Relaxed structures: Fm-3m CoSi2(111) on I4/m Ga2Te5(101)

7 cells of CoSi2(111) on 2 of Ga2Te5(101), with [1-21] along [1-1-1]; the film is strained by +2.1% and −3.0% in the plane and +0.7% along its normal. The learned potential PET-MAD placed the film on the substrate, for up to three pairs of terminations. DFT then relaxed up to 6 Å on each side of the interface, with the rest of the substrate held and the rest of the film rigid, and the same atoms of each slab alone.

The strained slab of Fm-3m CoSi2(111) alone (28 Co and 56 Si atoms), relaxed in r2SCAN+rVV10:
84
Lattice="6.6256 0 0 -3.0729 12.766 0 0 0 24" pbc="T T F"
Si 2.186 1.297 6.705
Si 5.533 3.12 6.706
Si 2.255 4.944 6.705
Si -1.024 6.768 6.705
Si 2.323 8.592 6.705
Si -0.955 10.415 6.705
Si 2.392 12.239 6.705
Co 0.012 1.287 7.384
Co 3.359 3.111 7.384
Co 0.08 4.935 7.384
Co 3.427 6.758 7.384
Co 0.149 8.582 7.384
Co 3.496 10.406 7.384
Co 0.217 12.23 7.384
Si 4.462 1.276 8.16
Si 1.183 3.1 8.16
Si 4.53 4.924 8.16
Si 1.252 6.747 8.16
Si -2.027 8.571 8.16
Si 1.321 10.395 8.16
Si -1.958 12.219 8.16
Si 0.007 1.283 9.668
Si 3.354 3.106 9.668
Si 0.076 4.93 9.668
Si 3.423 6.754 9.668
Si 0.145 8.577 9.668
Si 3.491 10.401 9.668
Si 0.213 12.225 9.668
Co 4.463 1.272 10.463
Co 1.184 3.096 10.463
Co 4.531 4.92 10.463
Co 1.252 6.743 10.463
Co -2.026 8.567 10.463
Co 1.321 10.391 10.463
Co -1.957 12.214 10.463
Si 2.296 1.261 11.229
Si 5.643 3.085 11.229
Si 2.365 4.908 11.229
Si -0.914 6.732 11.229
Si 2.433 8.556 11.229
Si -0.845 10.38 11.229
Si 2.502 12.203 11.229
Si 4.488 1.253 12.753
Si 1.21 3.077 12.753
Si 4.557 4.9 12.753
Si 1.278 6.724 12.753
Si -2 8.548 12.753
Si 1.347 10.371 12.753
Si -1.932 12.195 12.753
Co 2.325 1.241 13.54
Co 5.672 3.064 13.54
Co 2.393 4.888 13.54
Co -0.885 6.712 13.54
Co 2.462 8.535 13.54
Co -0.817 10.359 13.54
Co 2.53 12.183 13.54
Si 0.151 1.229 14.331
Si 3.498 3.053 14.331
Si 0.219 4.877 14.331
Si 3.566 6.701 14.331
Si 0.288 8.524 14.331
Si 3.635 10.348 14.331
Si 0.356 12.172 14.331
Si 2.317 1.239 15.837
Si 5.663 3.063 15.837
Si 2.385 4.887 15.837
Si -0.893 6.71 15.837
Si 2.454 8.534 15.837
Si -0.825 10.358 15.837
Si 2.522 12.181 15.837
Co 0.136 1.23 16.631
Co 3.483 3.054 16.631
Co 0.205 4.877 16.631
Co 3.552 6.701 16.631
Co 0.273 8.525 16.631
Co 3.62 10.348 16.631
Co 0.342 12.172 16.631
Si 4.586 1.218 17.264
Si 1.308 3.042 17.264
Si 4.655 4.865 17.264
Si 1.376 6.689 17.264
Si -1.902 8.513 17.264
Si 1.445 10.337 17.264
Si -1.834 12.16 17.264
